Relaxed point defects in CaAl2Ge2O8 (P-3)

Each is one defect in a periodic cell, named by the atoms that it adds and removes. Nearby atoms may have rearranged, and its site needn't be the most stable one. Unless it was free, the lattice is the bulk crystal's, which may come from another functional.

One O vacancy (Al16Ca8Ge16O63, charge +2), loosely relaxed in r2SCAN:
103
Lattice="-5.2332 -9.0642 0 -10.4664 0 0 0 0 -14.992" pbc="T T T"
Ca -12.899 -4.417 -14.968
Ca -8.05 -4.436 -14.971
Ca -10.454 -0.219 -14.974
Ca -5.234 -0.008 -14.917
Al -5.238 -6.031 -14.417
O -4.34 -7.424 -13.842
O -6.886 -6.133 -13.835
O -4.478 -4.571 -13.818
O -7.169 -9.021 -13.58
O -12.158 -6.24 -13.589
O -6.841 -2.887 -13.574
O -12.451 -9.04 -13.527
O -9.456 -7.368 -13.523
O -9.893 -4.563 -13.535
O -1.621 -2.756 -13.527
O -9.422 -1.759 -13.537
O -4.271 -1.729 -13.511
Ge -13.237 -7.523 -13.007
Ge -7.751 -7.447 -13.003
Ge -5.189 -3.167 -12.988
Al -10.522 -6.096 -12.923
Ge -10.466 -3.025 -12.863
Al -7.782 -1.534 -12.92
Al -2.634 -1.444 -12.914
O -13.526 -7.463 -11.297
O -7.561 -7.226 -11.294
O -5.104 -3.455 -11.278
O -10.618 -6.142 -11.227
O -10.449 -3.018 -11.157
O -7.683 -1.568 -11.224
O -2.645 -1.353 -11.218
Al -13.106 -7.578 -9.639
Al -7.863 -7.514 -9.632
Al -5.196 -3.022 -9.622
Ge -10.495 -6.049 -9.52
Al -10.464 -3.017 -9.467
Ge -7.827 -1.522 -9.517
Ge -2.611 -1.478 -9.51
Ge -5.23 -6.035 -9.119
O -13.749 -9.058 -8.924
O -8.51 -8.996 -8.932
O -11.497 -7.401 -8.938
O -6.187 -7.441 -8.932
O -14.001 -6.161 -8.932
O -8.826 -6.214 -8.928
O -5.969 -4.505 -8.909
O -3.593 -2.835 -8.91
O -6.156 -1.714 -8.932
O -11.118 -4.533 -8.843
O -8.826 -2.821 -8.84
O -0.984 -1.694 -8.843
Ca -10.466 -9.062 -7.474
Ca -13.01 -4.463 -7.43
Ca -7.946 -4.499 -7.429
Ca -10.443 -0.094 -7.432
O -14.71 -7.357 -6.168
O -6.869 -6.241 -6.168
O -4.583 -4.525 -6.155
O -12.416 -9.044 -6.054
O -9.474 -7.382 -6.059
O -12.107 -6.212 -6.062
O -9.833 -4.547 -6.083
O -6.882 -2.849 -6.054
O -1.641 -2.805 -6.082
O -9.459 -1.703 -6.079
O -1.944 -0.007 -6.061
O -4.281 -1.696 -6.039
Al -5.234 -6.042 -5.547
Ge -7.829 -7.551 -5.41
Ge -13.096 -7.535 -5.409
Al -10.467 -6.062 -5.432
Ge -10.467 -3.018 -5.445
Ge -5.244 -3.042 -5.393
Al -7.829 -1.5 -5.427
Al -2.635 -1.499 -5.425
O -5.254 -6.043 -3.855
O -7.693 -7.522 -3.689
O -13.213 -7.428 -3.689
O -10.416 -6.117 -3.74
O -5.288 -3.197 -3.673
O -10.466 -3.017 -3.743
O -2.703 -1.528 -3.733
O -7.796 -1.425 -3.735
Ge -5.225 -6.059 -2.179
Al -10.468 -3.028 -2.061
Al -13.105 -7.538 -1.982
Al -7.814 -7.55 -1.981
Ge -10.445 -6.082 -2.031
Al -5.241 -3.074 -1.965
Ge -7.827 -1.487 -2.027
Ge -2.655 -1.518 -2.024
O -13.748 -9.055 -1.365
O -8.495 -9.051 -1.358
O -11.462 -7.378 -1.368
O -8.806 -6.233 -1.367
O -11.074 -4.545 -1.405
O -3.605 -2.859 -1.357
O -8.849 -2.799 -1.41
O -1.01 -1.746 -1.399
O -6.151 -7.316 -1.291
O -3.674 -6.218 -1.29
O -5.848 -4.64 -1.26
O -6.206 -1.735 -1.347

One O vacancy (Al16Ca8Ge16O63, charge +1, atomic moments summing to 0.7 μB), loosely relaxed in r2SCAN:
103
Lattice="-5.2332 -9.0642 0 -10.4664 0 0 0 0 -14.992" pbc="T T T"
Ca -12.884 -4.414 -14.967
Ca -8.056 -4.428 -14.968
Ca -10.455 -0.223 -14.972
Ca -5.234 -0.002 -14.909
Al -5.235 -6.023 -14.372
O -4.336 -7.424 -13.819
O -6.892 -6.123 -13.814
O -4.467 -4.56 -13.797
O -7.171 -9.007 -13.581
O -12.161 -6.245 -13.587
O -6.83 -2.882 -13.578
O -12.451 -9.047 -13.529
O -9.462 -7.36 -13.527
O -9.906 -4.559 -13.54
O -1.614 -2.742 -13.535
O -9.418 -1.767 -13.541
O -4.261 -1.714 -13.516
Ge -13.228 -7.532 -12.984
Ge -7.761 -7.441 -12.981
Ge -5.18 -3.147 -12.97
Al -10.527 -6.092 -12.911
Al -7.78 -1.539 -12.91
Al -2.627 -1.433 -12.907
Ge -10.467 -3.022 -12.848
O -13.482 -7.508 -11.278
O -7.618 -7.236 -11.275
O -5.082 -3.382 -11.264
O -10.623 -6.108 -11.221
O -7.71 -1.602 -11.22
O -2.598 -1.348 -11.217
O -10.458 -3.019 -11.145
Al -13.138 -7.561 -9.583
Al -7.832 -7.501 -9.58
Ge -5.234 -6.039 -9.641
Al -5.201 -3.06 -9.569
Ge -10.512 -6.051 -9.508
Ge -7.822 -1.542 -9.507
Ge -2.603 -1.466 -9.503
Al -10.467 -3.021 -9.445
O -8.524 -8.996 -8.93
O -11.496 -7.415 -8.933
O -6.207 -7.368 -8.897
O -8.852 -6.216 -8.913
O -3.598 -6.22 -8.898
O -5.893 -4.536 -8.885
O -3.58 -2.816 -8.902
O -6.152 -1.713 -8.924
O -8.508 -0.021 -8.912
O -11.151 -4.533 -8.845
O -8.816 -2.855 -8.844
O -0.968 -1.674 -8.843
Ca -5.226 -9.026 -7.497
Ca -7.822 -4.558 -7.494
Ca -2.658 -4.543 -7.495
Ca -5.234 -0.002 -7.485
O -14.7 -7.368 -6.097
O -6.885 -6.253 -6.099
O -12.093 -6.205 -6.056
O -9.785 -4.545 -6.116
O -4.587 -4.513 -6.085
O -1.663 -2.852 -6.112
O -9.487 -1.667 -6.112
O -1.95 -0.029 -6.056
O -12.404 -9.036 -6.04
O -9.478 -7.402 -6.044
O -6.899 -2.841 -6.044
O -4.297 -1.694 -6.021
Al -10.443 -6.045 -5.456
Al -5.238 -6.045 -5.537
Ge -10.467 -3.021 -5.516
Ge -7.836 -7.58 -5.391
Ge -13.075 -7.526 -5.39
Ge -5.267 -3.033 -5.369
Al -7.86 -1.488 -5.449
Al -2.634 -1.535 -5.446
O -10.394 -6.104 -3.755
O -5.262 -6.045 -3.827
O -10.458 -3.017 -3.801
O -7.711 -7.574 -3.667
O -13.17 -7.413 -3.666
O -2.704 -1.561 -3.745
O -7.817 -1.406 -3.749
O -5.321 -3.169 -3.645
Ge -5.225 -6.059 -2.154
Al -10.465 -3.024 -2.119
Al -7.812 -7.56 -1.965
Al -13.094 -7.53 -1.966
Ge -10.435 -6.075 -2.049
Ge -7.83 -1.48 -2.043
Ge -2.654 -1.524 -2.039
Al -5.247 -3.07 -1.943
O -13.743 -9.05 -1.361
O -11.448 -7.365 -1.361
O -8.802 -6.232 -1.366
O -11.071 -4.534 -1.435
O -3.604 -2.859 -1.351
O -8.852 -2.801 -1.438
O -11.466 -1.744 -1.43
O -6.152 -7.322 -1.272
O -3.668 -6.216 -1.27
O -6.216 -1.726 -1.339
O -3.26 -0.002 -1.349
O -5.848 -4.637 -1.235

One Al vacancy (Al15Ca8Ge16O64, charge -2, atomic moments summing to 0.8 μB), loosely relaxed in r2SCAN:
103
Lattice="-5.2332 -9.0642 0 -10.4664 0 0 0 0 -14.992" pbc="T T T"
Ca -10.456 -9.063 -14.884
Ca -5.255 -9.032 -14.919
Ca -13.096 -4.584 -14.915
Ca -7.788 -4.515 -14.913
O -14.705 -7.544 -13.757
O -4.417 -4.444 -13.714
O -7.183 -9.055 -13.555
O -12.088 -6.239 -13.579
O -7.004 -6.118 -13.649
O -9.83 -4.551 -13.594
O -6.857 -2.833 -13.568
O -1.629 -2.793 -13.594
O -9.442 -1.717 -13.595
O -12.326 -9.062 -13.511
O -9.494 -7.428 -13.512
O -4.287 -1.629 -13.516
Ge -13.183 -7.539 -12.999
Al -10.463 -6.079 -12.95
Ge -5.188 -3.115 -12.974
Ge -10.457 -3.02 -12.957
Ge -7.771 -7.481 -12.944
Al -7.803 -1.494 -12.95
Al -2.639 -1.487 -12.946
O -5.302 -6.112 -11.363
O -13.085 -7.502 -11.254
O -7.823 -7.572 -11.207
O -10.426 -5.994 -11.24
O -10.466 -3.02 -11.229
O -5.259 -3.012 -11.236
O -2.588 -1.556 -11.236
O -7.906 -1.502 -11.24
Al -13.098 -7.544 -9.574
Ge -5.258 -6.057 -9.616
Al -5.245 -3.034 -9.556
Al -7.854 -7.559 -9.525
Ge -10.472 -6.041 -9.54
Al -10.47 -3.02 -9.541
Ge -7.855 -1.507 -9.54
Ge -2.625 -1.52 -9.535
O -13.744 -9.048 -8.884
O -11.465 -7.37 -8.893
O -6.227 -7.368 -8.864
O -8.836 -6.239 -8.861
O -3.611 -6.219 -8.924
O -11.134 -4.524 -8.877
O -5.906 -4.54 -8.902
O -8.838 -2.839 -8.874
O -3.614 -2.847 -8.875
O -11.445 -1.699 -8.871
O -6.213 -1.703 -8.881
O -3.287 -0.004 -8.873
Ca -5.232 -9.048 -7.515
Ca -7.834 -4.543 -7.516
Ca -2.641 -4.548 -7.522
Ca -5.245 -0.001 -7.516
O -9.503 -7.379 -6.1
O -4.258 -7.369 -6.1
O -12.106 -6.22 -6.1
O -6.876 -6.22 -6.089
O -9.795 -4.541 -6.099
O -4.571 -4.536 -6.097
O -6.877 -2.845 -6.101
O -1.652 -2.849 -6.1
O -9.491 -1.684 -6.098
O -4.253 -1.681 -6.104
O -7.185 -0.011 -6.106
O -1.947 -0.003 -6.099
Al -10.468 -6.044 -5.452
Ge -10.469 -3.025 -5.455
Al -7.851 -1.516 -5.455
Al -2.615 -1.511 -5.456
Ge -13.08 -7.559 -5.447
Ge -7.857 -7.556 -5.444
Al -5.235 -6.043 -5.449
Ge -5.231 -3.016 -5.447
O -10.482 -6.042 -3.76
O -5.232 -6.048 -3.761
O -7.837 -1.536 -3.764
O -2.603 -1.491 -3.765
O -13.062 -7.593 -3.74
O -7.888 -7.55 -3.736
O -10.466 -3.024 -3.744
O -5.209 -2.992 -3.739
Al -13.081 -7.561 -2.027
Al -7.85 -7.55 -2.025
Ge -10.466 -6.045 -2.033
Ge -5.228 -6.043 -2.028
Al -10.462 -3.024 -2.035
Al -5.223 -3.022 -2.027
Ge -7.841 -1.517 -2.038
Ge -2.61 -1.51 -2.039
O -6.199 -7.404 -1.453
O -14.024 -6.19 -1.474
O -5.934 -4.523 -1.464
O -8.519 -9.06 -1.407
O -11.436 -7.393 -1.411
O -8.818 -6.214 -1.411
O -11.138 -4.527 -1.42
O -8.82 -2.86 -1.424
O -3.58 -2.852 -1.423
O -11.426 -1.686 -1.424
O -6.191 -1.683 -1.41
O -8.521 -0.006 -1.426

One Ge vacancy (Al16Ca8Ge15O64, charge -4), loosely relaxed in r2SCAN:
103
Lattice="-5.2332 -9.0642 0 -10.4664 0 0 0 0 -14.992" pbc="T T T"
Ca -5.241 -9.063 -14.966
Ca -13.081 -4.543 -14.963
Ca -7.844 -4.528 -14.965
Ca -10.465 -9.062 -14.922
O -14.699 -7.36 -13.742
O -6.869 -6.245 -13.727
O -4.589 -4.528 -13.72
O -7.194 -9.053 -13.618
O -9.476 -7.356 -13.609
O -12.109 -6.239 -13.621
O -9.819 -4.535 -13.63
O -6.859 -2.841 -13.622
O -1.632 -2.826 -13.63
O -9.48 -1.707 -13.631
O -4.247 -1.71 -13.613
O -7.204 -0.003 -13.618
Al -10.475 -6.051 -12.963
Al -5.23 -6.053 -12.961
Al -7.837 -1.517 -12.967
Al -2.617 -1.499 -12.964
Ge -13.129 -7.545 -12.927
Ge -7.812 -7.517 -12.917
Ge -5.22 -3.069 -12.925
Ge -10.466 -3.022 -12.934
O -5.227 -6.094 -11.326
O -10.532 -5.914 -11.292
O -7.921 -1.634 -11.295
O -2.48 -1.516 -11.293
O -12.971 -7.679 -11.241
O -8.003 -7.584 -11.23
O -10.467 -3.02 -11.234
O -5.184 -2.893 -11.235
Ge -10.515 -6.062 -9.567
Ge -7.807 -1.532 -9.57
Ge -2.616 -1.455 -9.568
Al -13.185 -7.494 -9.513
Al -7.754 -7.493 -9.499
Al -5.233 -3.131 -9.502
Al -10.467 -3.017 -9.514
O -8.638 -9.043 -9.033
O -11.402 -7.481 -9.03
O -8.87 -6.207 -8.962
O -3.565 -2.805 -8.959
O -6.134 -1.591 -9.035
O -8.505 -0.036 -8.964
O -11.136 -4.526 -8.902
O -8.825 -2.838 -8.902
O -0.975 -1.682 -8.905
O -13.834 -6.305 -8.553
O -6.418 -7.511 -8.511
O -5.93 -4.288 -8.537
Ca -10.468 -9.061 -7.632
Ca -5.186 -8.908 -7.627
Ca -7.741 -4.653 -7.623
Ca -2.776 -4.562 -7.625
O -12.405 -9.057 -6.089
O -9.491 -7.388 -6.09
O -9.771 -4.531 -6.074
O -1.658 -2.866 -6.074
O -9.507 -1.659 -6.073
O -4.272 -1.678 -6.087
O -12.083 -6.186 -6.04
O -6.917 -2.838 -6.038
O -1.93 -0.039 -6.034
O -4.294 -7.437 -5.932
O -6.916 -6.149 -5.919
O -4.491 -4.53 -5.928
Ge -7.835 -7.576 -5.467
Ge -13.068 -7.529 -5.465
Al -10.438 -6.036 -5.472
Al -5.234 -6.041 -5.459
Ge -10.467 -3.019 -5.483
Ge -5.261 -3.02 -5.466
Al -7.87 -1.488 -5.471
Al -2.627 -1.537 -5.469
O -10.411 -6.032 -3.756
O -2.638 -1.568 -3.754
O -7.885 -1.465 -3.755
O -12.987 -7.557 -3.728
O -7.904 -7.638 -3.728
O -5.228 -6.045 -3.734
O -10.467 -3.02 -3.746
O -5.28 -2.939 -3.727
Ge -10.446 -6.047 -2.05
Al -10.466 -3.022 -2.058
Al -7.846 -7.573 -2.044
Al -13.069 -7.54 -2.043
Ge -5.232 -6.043 -2.036
Al -5.252 -3.016 -2.043
Ge -7.854 -1.49 -2.05
Ge -2.632 -1.527 -2.049
O -13.758 -9.04 -1.4
O -11.429 -7.374 -1.386
O -6.2 -7.404 -1.418
O -14.036 -6.198 -1.417
O -8.801 -6.227 -1.399
O -11.123 -4.53 -1.408
O -5.927 -4.525 -1.415
O -3.609 -2.862 -1.397
O -8.83 -2.836 -1.409
O -11.445 -1.698 -1.407
O -6.215 -1.679 -1.385
O -3.286 -0.011 -1.383

One Ge vacancy (Al16Ca8Ge15O64, charge -3, atomic moments summing to 0.8 μB), loosely relaxed in r2SCAN:
103
Lattice="-5.2332 -9.0642 0 -10.4664 0 0 0 0 -14.992" pbc="T T T"
Ca -10.438 -9.033 -14.977
Ca -7.878 -4.506 -14.988
O -12.098 -6.258 -13.65
O -6.806 -2.826 -13.698
O -1.599 -2.763 -13.66
O -9.44 -1.716 -13.65
O -12.381 -9.062 -13.556
O -7.149 -8.99 -13.6
O -14.723 -7.394 -13.628
O -9.426 -7.346 -13.559
O -9.831 -4.525 -13.632
O -4.491 -4.535 -13.644
O -4.226 -1.673 -13.628
O -6.834 -6.128 -13.505
Al -10.473 -6.043 -12.984
Ge -5.184 -3.034 -12.975
Al -7.8 -1.542 -12.997
Al -2.587 -1.449 -12.997
Ge -13.092 -7.552 -12.92
Al -5.155 -6.024 -12.924
Ge -10.451 -3.002 -12.933
Ge -7.786 -7.494 -12.85
O -10.598 -6.014 -11.317
O -5.248 -3.136 -11.275
O -7.851 -1.715 -11.335
O -2.586 -1.429 -11.325
O -13.221 -7.488 -11.217
O -4.92 -6.106 -11.202
O -10.513 -3.016 -11.236
O -7.715 -7.48 -11.146
Ge -10.66 -6.03 -9.584
Ge -7.842 -1.697 -9.599
Ge -2.566 -1.414 -9.59
Al -13.225 -7.655 -9.47
Al -5.169 -3.083 -9.527
Al -10.515 -3.037 -9.498
Al -7.907 -7.456 -9.406
O -6.161 -1.657 -9.054
O -8.572 -0.206 -9.065
O -8.654 -9.039 -9.028
O -11.489 -7.495 -9.049
O -9.029 -6.158 -8.986
O -11.375 -4.513 -8.998
O -8.819 -3.042 -8.98
O -3.503 -2.775 -9.024
O -0.909 -1.573 -8.984
O -5.585 -4.368 -8.528
O -6.71 -7.172 -8.264
O -14.081 -6.755 -8.335
Ca -5.131 -8.534 -7.681
Ca -7.484 -4.931 -7.684
Ca -3.173 -4.722 -7.742
Ca -5.276 -0.017 -7.597
O -9.766 -4.542 -6.21
O -1.696 -2.9 -6.198
O -9.541 -1.644 -6.199
O -12.455 -9.024 -6.129
O -9.483 -7.409 -6.1
O -12.1 -6.178 -6.079
O -6.927 -2.809 -6.099
O -4.299 -1.69 -6.102
O -1.933 -0.049 -6.063
O -4.566 -4.542 -5.835
O -4.343 -7.423 -5.719
O -6.928 -6.128 -5.693
Ge -10.487 -3.031 -5.646
Al -10.432 -6.017 -5.545
Al -2.623 -1.57 -5.538
Al -7.928 -1.477 -5.549
Ge -7.842 -7.613 -5.435
Ge -13.07 -7.503 -5.437
Ge -5.308 -2.993 -5.433
Al -5.256 -6.024 -5.216
O -10.475 -3.024 -3.893
O -10.27 -6.018 -3.823
O -2.715 -1.679 -3.815
O -7.942 -1.362 -3.826
O -7.844 -7.786 -3.692
O -12.865 -7.461 -3.703
O -5.427 -2.94 -3.698
O -5.139 -5.965 -3.523
Al -10.438 -3.011 -2.207
Ge -10.406 -6.039 -2.125
Ge -7.836 -1.463 -2.126
Ge -2.619 -1.533 -2.118
Al -7.817 -7.586 -2.019
Al -13.035 -7.515 -2.024
Al -5.251 -2.999 -2.021
Ge -5.202 -6.015 -1.834
O -11.082 -4.511 -1.498
O -8.81 -2.827 -1.51
O -11.415 -1.695 -1.513
O -13.726 -9.026 -1.406
O -11.381 -7.343 -1.395
O -8.78 -6.232 -1.405
O -3.594 -2.854 -1.411
O -6.209 -1.631 -1.413
O -3.246 -0.038 -1.37
O -6.214 -7.367 -1.281
O -13.997 -6.227 -1.267
O -5.887 -4.478 -1.264
Ca -12.992 -4.493 -0.013
Ca -10.451 -0.044 -0.008

One interstitial O atom (Al16Ca8Ge16O65, charge -2), loosely relaxed in r2SCAN:
105
Lattice="-5.2332 -9.0642 0 -10.4664 0 0 0 0 -14.992" pbc="T T T"
Ca -13.082 -4.568 -14.959
Ca -7.934 -4.683 -14.868
Ca -15.461 -9.05 -14.845
Ca -10.558 -8.959 -14.716
O -9.155 -7.1 -13.917
O -7.626 -0.149 -13.924
O -14.587 -7.341 -13.566
O -6.645 -6.212 -13.585
O -12.171 -6.093 -13.626
O -9.872 -4.664 -13.555
O -9.581 -1.893 -13.6
O -4.262 -1.665 -13.561
O -1.847 -0.029 -13.552
O -4.469 -4.485 -13.504
O -6.889 -2.918 -13.55
O -1.733 -2.904 -13.538
Ge -7.704 -7.508 -13.019
Al -7.954 -1.598 -13.024
Ge -12.843 -7.65 -12.921
Al -10.506 -6.33 -12.924
Al -5.031 -6.043 -12.886
Ge -10.563 -3.195 -12.905
Ge -5.233 -3.008 -12.91
Al -2.609 -1.503 -12.942
O -11.072 -8.038 -12.583
O -7.928 -7.532 -11.297
O -10.37 -5.71 -11.264
O -7.841 -1.423 -11.313
O -13.403 -7.421 -11.245
O -5.387 -5.875 -11.21
O -5.263 -2.953 -11.188
O -10.568 -2.868 -11.204
O -2.659 -1.478 -11.233
Al -13.104 -7.552 -9.592
Al -7.845 -7.548 -9.601
Ge -10.456 -6.036 -9.593
Ge -7.858 -1.503 -9.602
Ge -5.215 -6.03 -9.521
Al -10.482 -3.045 -9.528
Al -5.246 -3.018 -9.503
Ge -2.613 -1.51 -9.531
O -11.436 -7.405 -9.004
O -8.488 -9.044 -8.888
O -6.208 -7.389 -8.929
O -8.821 -6.25 -8.894
O -8.819 -2.856 -8.945
O -3.609 -2.826 -8.857
O -6.237 -1.693 -8.879
O -8.512 -0.001 -8.902
O -14.05 -6.234 -8.841
O -11.117 -4.546 -8.839
O -5.868 -4.523 -8.809
O -11.453 -1.725 -8.834
Ca -10.459 -9.062 -7.539
Ca -7.857 -4.542 -7.517
Ca -2.617 -4.517 -7.495
Ca -0.003 -0.007 -7.516
O -12.088 -6.244 -6.182
O -9.491 -7.383 -6.11
O -4.275 -7.385 -6.101
O -6.874 -6.239 -6.095
O -9.787 -4.53 -6.09
O -6.859 -2.869 -6.088
O -9.472 -1.696 -6.098
O -7.178 -0.02 -6.127
O -1.944 -0.033 -6.076
O -4.545 -4.553 -6.043
O -12.111 -2.859 -6.035
O -4.253 -1.692 -6.041
Ge -13.076 -7.558 -5.502
Al -10.47 -6.047 -5.492
Al -7.828 -1.526 -5.462
Ge -7.851 -7.576 -5.443
Al -5.24 -6.059 -5.432
Ge -10.451 -3.021 -5.417
Ge -5.227 -3.038 -5.396
Al -2.613 -1.523 -5.388
O -13.059 -7.495 -3.796
O -10.538 -6.005 -3.805
O -7.748 -1.543 -3.773
O -7.897 -7.632 -3.735
O -5.32 -6.083 -3.741
O -5.214 -3.075 -3.684
O -10.395 -2.965 -3.708
O -2.592 -1.539 -3.694
Al -13.084 -7.539 -2.088
Ge -10.479 -6.023 -2.08
Al -7.866 -7.571 -2.02
Ge -5.27 -6.049 -2.013
Al -10.448 -2.988 -1.995
Al -5.233 -3.016 -1.97
Ge -7.819 -1.515 -2.046
Ge -2.614 -1.495 -1.963
O -13.81 -9.05 -1.577
O -8.799 -6.154 -1.552
O -3.596 -6.215 -1.459
O -8.554 -9.052 -1.363
O -11.449 -7.365 -1.44
O -6.23 -7.398 -1.381
O -11.138 -4.507 -1.436
O -5.914 -4.529 -1.359
O -3.589 -2.851 -1.367
O -8.796 -2.845 -1.391
O -11.422 -1.668 -1.352
O -6.187 -1.658 -1.377

One interstitial O atom (Al16Ca8Ge16O65, charge -1, atomic moments summing to 0.8 μB), loosely relaxed in r2SCAN:
105
Lattice="-5.2332 -9.0642 0 -10.4664 0 0 0 0 -14.992" pbc="T T T"
Ca -13.058 -4.583 -14.965
Ca -5.228 -0.019 -14.963
Ca -7.886 -4.626 -14.924
Ca -10.365 -0.023 -14.92
O -7.318 -0.112 -13.82
O -9.371 -7.346 -13.712
O -12.092 -6.215 -13.706
O -9.487 -1.858 -13.669
O -6.746 -6.302 -13.612
O -6.865 -2.937 -13.565
O -4.245 -1.733 -13.578
O -14.619 -7.448 -13.549
O -9.816 -4.662 -13.547
O -4.501 -4.585 -13.537
O -12.134 -2.927 -13.533
O -1.887 -0.068 -13.533
Ge -7.784 -7.582 -12.961
Al -7.871 -1.579 -13.037
Ge -12.891 -7.633 -12.927
Al -5.112 -6.128 -12.915
Ge -10.472 -3.148 -12.922
Ge -5.213 -3.08 -12.927
Al -2.602 -1.564 -12.92
Al -10.51 -6.236 -12.828
O -11.164 -7.872 -12.054
O -7.798 -1.334 -11.34
O -7.987 -7.523 -11.247
O -13.317 -7.238 -11.247
O -5.412 -6.018 -11.232
O -10.387 -5.534 -11.216
O -5.256 -3.054 -11.209
O -10.488 -2.728 -11.243
O -2.711 -1.503 -11.221
Al -13.109 -7.489 -9.572
Ge -10.468 -5.959 -9.552
Al -10.479 -2.981 -9.56
Ge -7.847 -1.461 -9.627
Al -7.877 -7.53 -9.548
Ge -5.262 -6.02 -9.528
Al -5.248 -3.005 -9.518
Ge -2.637 -1.488 -9.513
O -13.747 -9.018 -8.951
O -11.454 -7.324 -8.974
O -8.814 -2.807 -8.974
O -8.524 -9.031 -8.869
O -6.241 -7.367 -8.893
O -8.839 -6.21 -8.873
O -5.91 -4.504 -8.853
O -3.621 -2.815 -8.85
O -6.222 -1.657 -8.924
O -0.992 -1.669 -8.865
O -3.626 -6.197 -8.849
O -11.125 -4.459 -8.83
Ca -10.483 -9.035 -7.53
Ca -5.232 -9.044 -7.518
Ca -7.87 -4.502 -7.515
Ca -2.624 -4.505 -7.489
O -12.433 -9.056 -6.135
O -9.501 -7.37 -6.107
O -4.277 -7.36 -6.105
O -12.1 -6.216 -6.132
O -6.887 -6.201 -6.088
O -9.797 -4.523 -6.091
O -4.56 -4.53 -6.072
O -6.866 -2.834 -6.112
O -1.651 -2.836 -6.071
O -9.482 -1.683 -6.114
O -4.262 -1.662 -6.059
O -1.94 -0.002 -6.085
Ge -13.09 -7.54 -5.478
Ge -7.856 -7.55 -5.453
Al -10.469 -6.035 -5.471
Al -7.843 -1.504 -5.478
Al -5.246 -6.033 -5.447
Ge -10.464 -3.009 -5.443
Ge -5.233 -3.013 -5.429
Al -2.615 -1.499 -5.428
O -13.083 -7.521 -3.768
O -5.287 -6.084 -3.751
O -10.481 -6.005 -3.778
O -7.761 -1.514 -3.786
O -7.903 -7.603 -3.741
O -5.225 -3.077 -3.717
O -10.421 -2.961 -3.732
O -2.596 -1.54 -3.732
Al -13.078 -7.584 -2.065
Ge -10.458 -6.069 -2.06
Ge -7.826 -1.547 -2.066
Al -7.842 -7.595 -2.038
Ge -5.236 -6.078 -2.031
Al -5.226 -3.058 -2.013
Al -10.443 -3.042 -2.029
Ge -2.597 -1.547 -2.011
O -11.425 -7.432 -1.461
O -8.546 -0.031 -1.495
O -6.202 -7.433 -1.409
O -14.046 -6.255 -1.424
O -8.804 -6.242 -1.443
O -11.122 -4.551 -1.423
O -5.896 -4.564 -1.375
O -8.786 -2.9 -1.435
O -3.585 -2.884 -1.39
O -11.418 -1.725 -1.368
O -6.187 -1.712 -1.399
O -3.273 -0.03 -1.383

One interstitial Ca atom (Al16Ca9Ge16O64, charge +2), relaxed in r2SCAN:
105
Lattice="-5.2332 -9.0642 0 -10.4664 0 0 0 0 -14.992" pbc="T T T"
O -7.176 -9.057 -13.579
O -4.281 -7.377 -13.572
O -12.138 -6.15 -13.594
O -9.788 -4.518 -13.598
O -4.576 -4.52 -13.558
O -6.904 -2.841 -13.576
O -1.659 -2.826 -13.576
O -9.486 -1.626 -13.55
O -12.305 -9.029 -13.532
O -9.58 -7.457 -13.528
O -6.926 -6.193 -13.524
O -4.323 -1.584 -13.507
Ge -7.88 -7.56 -12.952
Ge -13.094 -7.51 -12.985
Al -10.485 -6.007 -13
Al -5.259 -6.033 -12.951
Ge -10.464 -2.994 -12.98
Al -7.84 -1.48 -12.966
Al -2.626 -1.498 -12.957
Ge -5.256 -3.009 -12.944
Ca -10.566 -8.892 -11.301
O -12.851 -7.635 -11.263
O -10.46 -6.283 -11.293
O -5.231 -6.107 -11.253
O -10.413 -3.043 -11.261
O -2.793 -1.444 -11.252
O -7.562 -1.319 -11.265
O -8.126 -7.73 -11.235
O -5.239 -2.856 -11.223
Al -13.093 -7.544 -9.552
Ge -10.454 -6.033 -9.568
Al -10.46 -3.01 -9.561
Al -7.862 -7.561 -9.533
Ge -5.24 -6.044 -9.534
Al -5.225 -3.022 -9.517
Ge -7.831 -1.489 -9.548
Ge -2.63 -1.522 -9.53
O -11.384 -7.471 -9.021
O -11.151 -4.531 -8.969
O -8.798 -2.845 -8.972
O -0.966 -1.668 -8.953
O -13.781 -9.049 -8.945
O -6.221 -7.399 -8.939
O -14.04 -6.206 -8.939
O -8.805 -6.189 -8.945
O -5.921 -4.523 -8.929
O -3.582 -2.874 -8.898
O -6.152 -1.611 -8.944
O -3.375 -0.002 -8.945
Ca -5.231 -9.06 -7.462
Ca -7.853 -4.529 -7.46
Ca -2.618 -4.528 -7.455
Ca -10.467 -9.059 -7.38
O -7.2 -9.062 -6.124
O -9.483 -7.351 -6.111
O -4.262 -7.356 -6.12
O -12.091 -6.242 -6.137
O -6.863 -6.217 -6.121
O -9.821 -4.532 -6.131
O -4.575 -4.533 -6.116
O -6.873 -2.822 -6.124
O -1.643 -2.825 -6.126
O -9.484 -1.698 -6.132
O -4.25 -1.692 -6.105
O -7.207 -0.003 -6.11
Ge -13.092 -7.548 -5.457
Ge -7.842 -7.543 -5.456
Al -10.467 -6.035 -5.463
Al -5.234 -6.036 -5.46
Ge -10.471 -3.017 -5.465
Ge -5.236 -3.021 -5.457
Al -7.859 -1.511 -5.463
Al -2.615 -1.506 -5.464
O -10.462 -6.028 -3.768
O -5.237 -6.037 -3.764
O -10.468 -3.016 -3.753
O -7.876 -1.492 -3.767
O -2.619 -1.513 -3.769
O -13.09 -7.533 -3.746
O -7.843 -7.538 -3.745
O -5.246 -3.019 -3.746
Al -13.096 -7.536 -2.05
Al -7.853 -7.529 -2.05
Ge -10.477 -6.023 -2.057
Ge -5.238 -6.027 -2.053
Al -10.479 -3.01 -2.057
Al -5.246 -3.009 -2.052
Ge -7.873 -1.497 -2.057
Ge -2.62 -1.496 -2.06
O -13.741 -9.043 -1.38
O -8.502 -9.04 -1.408
O -11.462 -7.35 -1.405
O -6.227 -7.343 -1.381
O -8.843 -6.224 -1.379
O -3.6 -6.215 -1.39
O -11.142 -4.511 -1.402
O -5.893 -4.514 -1.391
O -8.852 -2.822 -1.391
O -3.623 -2.798 -1.379
O -6.231 -1.694 -1.407
O -0.983 -1.688 -1.399
Ca -10.469 -9.062 -0.149
Ca -5.257 -9.054 -0.059
Ca -7.848 -4.508 -0.059
Ca -2.634 -4.504 -0.063
